Relaxed structures from a DFT study of these cases:
- the reaction Ca(hfac)* + F* + Hhfac(g) → Ca(hfac)2* + HF(g) at a top Ca atom (originally bonded to 7 F) on CaF2(111)
- the reaction Ca(hfac)2* → Ca vacancy + Ca(hfac)2(g) at a top Ca atom (originally bonded to 7 F) on CaF2(111)
- the reaction Ca* + 2 F* → Ca vacancy + CaF2(g) at a top Ca atom (originally bonded to 7 F) on CaF2(111)
- the reaction Ca* + 2 F* + 2 Hhfac(g) → Ca vacancy + Ca(hfac)2(g) + 2 HF(g) at a top Ca atom (originally bonded to 7 F) on CaF2(111)
- the etch reaction CaF2(s) + 2 Hhfac(g) → Ca(hfac)2(g) + 2 HF(g) of bulk CaF2 (Fm-3m)
- a top Ca atom (originally bonded to 7 F) carrying 1 hfac (the surface has 1 F fewer) on CaF2(111)
- a top Ca atom (originally bonded to 7 F) carrying 2 hfac (the surface has 2 F fewer) on CaF2(111)

They can include metastable forms and reference structures, such as a clean host or a free molecule. Learned potentials proposed many of the starting structures, and made any amorphous part.

A slab (C10Ca36F82H2O4), relaxed in r2SCAN+rVV10 with the first 24 atoms held:
134
Lattice="13.2681 0 0 6.634 11.4905 0 0 0 27.5" pbc="T T F"
F -0.001 0 6.001
F 6.634 0 6
F 3.317 1.915 6
F 9.951 1.915 6.001
F 6.633 3.83 6
F 13.267 3.83 6.002
F 3.317 5.744 6
F 9.951 5.745 6
F 6.634 7.66 6.001
F 13.268 7.66 6.001
F 9.951 9.575 6.001
F 16.585 9.576 6.001
Ca 2.211 -0.001 6.802
Ca 8.845 0 6.802
Ca 5.528 1.914 6.802
Ca 12.162 1.915 6.802
Ca 2.211 3.83 6.802
Ca 8.845 3.83 6.802
Ca 5.528 5.745 6.802
Ca 12.162 5.745 6.802
Ca 8.845 7.66 6.802
Ca 15.479 7.66 6.802
Ca 5.528 9.575 6.802
Ca 12.162 9.575 6.802
F 1.107 1.909 7.591
F 7.742 1.917 7.584
F 4.431 3.837 7.581
F 11.062 3.827 7.579
F 7.739 5.746 7.582
F 14.379 5.743 7.587
F 4.423 7.663 7.588
F 11.063 7.662 7.598
F 7.731 9.581 7.615
F 14.36 9.573 7.608
F 11.053 11.481 7.595
F 17.685 11.489 7.59
F 5.525 1.898 9.121
F 12.163 1.9 9.129
F 2.218 3.819 9.122
F 8.856 3.842 9.124
F 12.176 5.739 9.133
F 5.537 5.779 9.136
F 8.849 7.668 9.131
F 15.484 7.672 9.129
F 8.849 11.487 9.147
F 15.461 11.473 9.133
F 12.159 9.576 9.154
F 18.766 9.576 9.157
Ca 1.107 1.893 9.92
Ca 7.736 1.923 9.9
Ca 4.436 3.843 9.888
Ca 11.068 3.822 9.897
Ca 14.386 5.733 9.911
Ca 7.745 5.766 9.91
Ca 11.068 7.672 9.944
Ca 17.687 7.675 9.931
Ca 11.049 11.468 9.941
Ca 17.669 11.482 9.919
Ca 7.76 9.587 9.973
Ca 14.33 9.569 9.958
F 6.642 0.022 10.744
F 3.338 1.93 10.691
F 9.937 1.905 10.678
F 6.631 3.827 10.656
F 13.291 3.795 10.704
F 9.975 5.759 10.693
F 16.586 5.753 10.688
F 13.319 7.626 10.725
F 9.942 9.555 10.748
F 19.879 11.477 10.723
F 6.661 7.716 10.755
F 16.48 9.574 10.78
F 7.742 1.975 12.235
F 11.065 3.79 12.187
F 4.449 3.875 12.198
F 7.717 5.706 12.187
F 4.435 7.665 12.235
F 17.664 11.487 12.235
F 1.152 1.834 12.262
F 14.4 5.673 12.254
F 11.169 7.716 12.258
F 11.026 11.465 12.259
F 7.811 9.708 12.4
F 14.072 9.574 12.471
Ca 9.949 1.934 13.011
Ca 3.386 1.999 12.976
Ca 13.296 3.757 13.033
Ca 6.659 3.898 13.016
Ca 3.353 5.749 13.023
Ca 9.977 5.691 12.985
Ca 6.653 0.165 13.082
Ca 13.308 7.481 13.106
Ca 6.634 7.679 13.092
Ca 16.545 9.572 13.068
Ca 19.803 11.487 13.081
Ca 9.975 9.495 13.246
F 8.849 7.509 13.59
F 8.856 0.027 13.769
F 12.127 1.925 13.79
F 5.536 2.058 13.817
F 2.256 3.81 13.813
F 8.865 3.838 13.823
F 12.146 5.596 13.794
F 5.533 5.758 13.83
F 15.524 7.64 13.771
F 18.726 9.573 13.815
O 2.163 0.303 14.284
O 11.555 10.969 14.702
O 11.667 8.326 14.78
O 8.988 9.333 15.418
C 2.299 0.49 15.531
F 13.244 0.117 15.732
F 13.678 6.968 15.691
C 4.708 0.092 15.763
C 11.41 7.702 15.838
F 7.051 0.417 15.86
F 6.88 7.554 15.887
F 13.965 2.136 16.091
C 9.069 8.371 16.199
C 3.471 0.517 16.273
C 0.994 0.835 16.263
C 12.591 6.956 16.496
C 10.194 7.598 16.516
C 5.95 0.348 16.636
F 12.307 5.68 16.779
C 7.727 8.006 16.858
H 3.426 0.866 17.295
F 5.874 1.479 17.341
H 10.129 6.899 17.337
F 7.15 9.074 17.413
F 12.761 10.822 17.494
F 1.026 0.59 17.569
F 12.948 7.558 17.64
F 7.806 7.045 17.782

A slab (C10Ca36F82H2O4), relaxed in r2SCAN+rVV10 with the first 24 atoms held:
134
Lattice="13.2681 0 0 6.634 11.4905 0 0 0 27.5" pbc="T T F"
F -0.001 0 6.001
F 6.634 0 6
F 3.317 1.915 6
F 9.951 1.915 6.001
F 6.633 3.83 6
F 13.267 3.83 6.002
F 3.317 5.744 6
F 9.951 5.745 6
F 6.634 7.66 6.001
F 13.268 7.66 6.001
F 9.951 9.575 6.001
F 16.585 9.576 6.001
Ca 2.211 -0.001 6.802
Ca 8.845 0 6.802
Ca 5.528 1.914 6.802
Ca 12.162 1.915 6.802
Ca 2.211 3.83 6.802
Ca 8.845 3.83 6.802
Ca 5.528 5.745 6.802
Ca 12.162 5.745 6.802
Ca 8.845 7.66 6.802
Ca 15.479 7.66 6.802
Ca 5.528 9.575 6.802
Ca 12.162 9.575 6.802
F 7.735 1.921 7.603
F 14.366 1.913 7.581
F 4.429 3.824 7.597
F 11.055 3.832 7.588
F 14.377 5.739 7.586
F 7.745 5.751 7.591
F 4.422 7.658 7.586
F 11.06 7.667 7.593
F 7.735 9.577 7.593
F 14.371 9.569 7.593
F 11.062 11.489 7.601
F 17.686 11.489 7.588
F 2.215 0 9.127
F 8.833 0.002 9.129
F 5.528 1.907 9.15
F 12.134 1.915 9.134
F 2.227 3.812 9.129
F 8.851 3.847 9.141
F 5.535 5.744 9.133
F 12.161 5.748 9.126
F 15.491 7.641 9.135
F 8.858 7.678 9.137
F 12.162 9.578 9.148
F 18.778 9.575 9.134
Ca 7.725 1.916 9.942
Ca 14.354 1.903 9.889
Ca 4.447 3.813 9.929
Ca 11.047 3.85 9.926
Ca 14.385 5.725 9.908
Ca 7.763 5.767 9.923
Ca 11.066 7.68 9.936
Ca 17.685 7.66 9.922
Ca 7.739 9.586 9.924
Ca 14.369 9.567 9.923
Ca 11.069 11.475 9.946
Ca 17.665 11.485 9.923
F 6.655 0.004 10.741
F 3.302 1.893 10.711
F 9.907 1.925 10.729
F 13.27 3.817 10.677
F 6.654 3.857 10.711
F 3.356 5.69 10.728
F 13.294 7.618 10.702
F 6.629 7.673 10.695
F 16.552 9.576 10.729
F 19.881 11.489 10.687
F 9.983 5.792 10.752
F 9.928 9.609 10.762
F 11.036 0.002 12.235
F 14.344 1.891 12.207
F 11.07 3.841 12.233
F 14.416 5.688 12.226
F 7.774 5.782 12.236
F 17.658 7.668 12.231
F 11.132 7.791 12.243
F 14.289 9.549 12.227
F 4.497 0.007 12.297
F 7.627 1.939 12.327
F 4.502 3.688 12.323
F 7.702 9.606 12.26
Ca 3.217 1.869 12.988
Ca 9.96 1.957 13.037
Ca 13.272 3.786 13.007
Ca 6.732 3.943 13.047
Ca 3.343 5.695 13.037
Ca 6.585 7.688 13.012
Ca 19.829 11.483 13.028
Ca 10.011 5.832 13.127
Ca 13.33 7.562 13.056
Ca 16.534 9.565 13.095
Ca 13.342 11.464 13.14
Ca 9.849 9.547 13.166
F 2.11 0.046 13.828
F 8.89 0.073 13.776
F 12.152 1.913 13.83
F 2.224 3.765 13.813
F 8.906 3.879 13.813
F 12.256 5.645 13.791
F 5.525 5.778 13.762
F 15.514 7.562 13.813
F 8.73 7.67 13.778
F 18.746 9.579 13.837
O 5.674 2.023 14.368
O 13.602 9.553 14.671
O 11.356 7.972 14.756
O 11.272 10.891 14.774
C 5.283 2.114 15.576
F 6.656 4.037 15.72
F 10.167 5.918 15.838
C 13.745 9.123 15.84
C 10.827 11.427 15.796
C 11.812 7.651 15.864
F 9.268 9.626 15.892
F 16.069 9.614 15.889
F 4.523 4.306 16.044
C 4.561 1.195 16.316
C 5.554 3.469 16.253
C 12.971 8.159 16.483
C 14.921 9.762 16.595
C 9.765 10.65 16.606
C 11.014 6.586 16.651
F 14.708 11.08 16.735
F 8.745 11.43 16.977
F 11.816 5.681 17.227
H 4.213 1.479 17.299
H 13.247 7.814 17.467
F 5.742 3.371 17.568
F 10.274 7.153 17.615
F 10.319 10.141 17.718
F 15.135 9.246 17.807

A slab (C10Ca36F82H2O4), relaxed in r2SCAN+rVV10 with the first 24 atoms held:
134
Lattice="13.2681 0 0 6.634 11.4905 0 0 0 27.5" pbc="T T F"
F -0.001 0 6.001
F 6.634 0 6
F 3.317 1.915 6
F 9.951 1.915 6.001
F 6.633 3.83 6
F 13.267 3.83 6.002
F 3.317 5.744 6
F 9.951 5.745 6
F 6.634 7.66 6.001
F 13.268 7.66 6.001
F 9.951 9.575 6.001
F 16.585 9.576 6.001
Ca 2.211 -0.001 6.802
Ca 8.845 0 6.802
Ca 5.528 1.914 6.802
Ca 12.162 1.915 6.802
Ca 2.211 3.83 6.802
Ca 8.845 3.83 6.802
Ca 5.528 5.745 6.802
Ca 12.162 5.745 6.802
Ca 8.845 7.66 6.802
Ca 15.479 7.66 6.802
Ca 5.528 9.575 6.802
Ca 12.162 9.575 6.802
F 4.419 0.003 7.6
F 11.05 -0.001 7.587
F 7.731 1.918 7.597
F 14.369 1.91 7.594
F 4.43 3.83 7.603
F 11.054 3.829 7.586
F 14.375 5.741 7.587
F 7.742 5.752 7.591
F 4.425 7.66 7.587
F 11.06 7.657 7.592
F 7.744 9.582 7.593
F 14.376 9.568 7.581
F 2.214 0.001 9.148
F 8.821 0.005 9.128
F 12.14 1.916 9.135
F 2.219 3.821 9.131
F 8.841 3.835 9.133
F 12.171 5.729 9.133
F 5.54 5.759 9.142
F 15.494 7.636 9.133
F 8.854 7.681 9.137
F 5.532 9.575 9.127
F 12.16 9.578 9.126
F 5.521 1.91 9.15
Ca 4.403 0.002 9.946
Ca 11.034 0 9.909
Ca 1.101 1.907 9.924
Ca 7.711 1.927 9.929
Ca 4.431 3.819 9.942
Ca 11.058 3.825 9.921
Ca 14.382 5.721 9.924
Ca 7.747 5.776 9.924
Ca 4.445 7.663 9.927
Ca 11.066 7.664 9.925
Ca 7.751 9.594 9.936
Ca 14.373 9.551 9.888
F 13.218 0.002 10.703
F 3.311 1.934 10.742
F 9.881 1.92 10.727
F 13.283 3.803 10.732
F 6.648 3.861 10.711
F 3.348 5.713 10.728
F 9.965 5.746 10.694
F 13.278 7.641 10.686
F 16.573 9.573 10.676
F 13.257 11.465 10.71
F 6.658 7.711 10.754
F 9.992 9.572 10.761
F 10.987 0.01 12.226
F 1.125 1.83 12.227
F 11.079 3.803 12.23
F 14.387 5.729 12.235
F 7.754 5.794 12.236
F 17.692 7.679 12.232
F 14.368 9.535 12.207
F 7.815 9.709 12.243
F 4.393 0.068 12.298
F 7.571 1.911 12.324
F 4.5 3.748 12.324
F 11.102 7.641 12.258
Ca 9.893 1.912 13.035
Ca 6.681 3.972 13.049
Ca 9.999 5.714 13.012
Ca 3.349 5.775 13.035
Ca 13.298 7.592 13.029
Ca 16.545 9.556 13.007
Ca 13.279 11.378 12.985
Ca 13.152 0.006 13.058
Ca 3.26 1.968 13.137
Ca 13.283 3.779 13.094
Ca 6.68 7.758 13.13
Ca 9.978 9.471 13.164
F 12.061 1.899 13.819
F 8.876 3.846 13.756
F 2.252 3.903 13.775
F 12.189 5.699 13.836
F 5.541 5.824 13.814
F 8.914 7.563 13.777
F 15.482 7.65 13.83
F 12.252 9.506 13.827
F 18.661 9.606 13.792
F 15.417 11.467 13.81
O 5.539 2.097 14.37
O 1.477 1.221 14.665
O 7.854 9.977 14.753
O 10.433 11.367 14.778
C 5.824 1.798 15.573
F 6.81 3.947 15.719
C 1.072 1.129 15.848
C 11.123 11.252 15.797
F 13.637 3.396 15.933
F 6.69 7.924 15.854
F 10.337 9.004 15.903
C 7.375 10.213 15.872
F 8.109 2.227 16.011
C 6.873 2.703 16.242
C 5.396 0.712 16.313
C 7.266 11.469 16.5
C 14.346 2.463 16.61
C 10.99 9.943 16.608
F 2.339 2.918 16.713
C 6.846 8.994 16.662
F 12.179 9.445 16.959
F 5.66 9.242 17.233
H 5.824 0.549 17.292
H 0.225 0.046 17.497
F 6.715 2.81 17.56
F 7.702 8.639 17.631
F 10.291 10.168 17.732
F 13.833 2.391 17.84
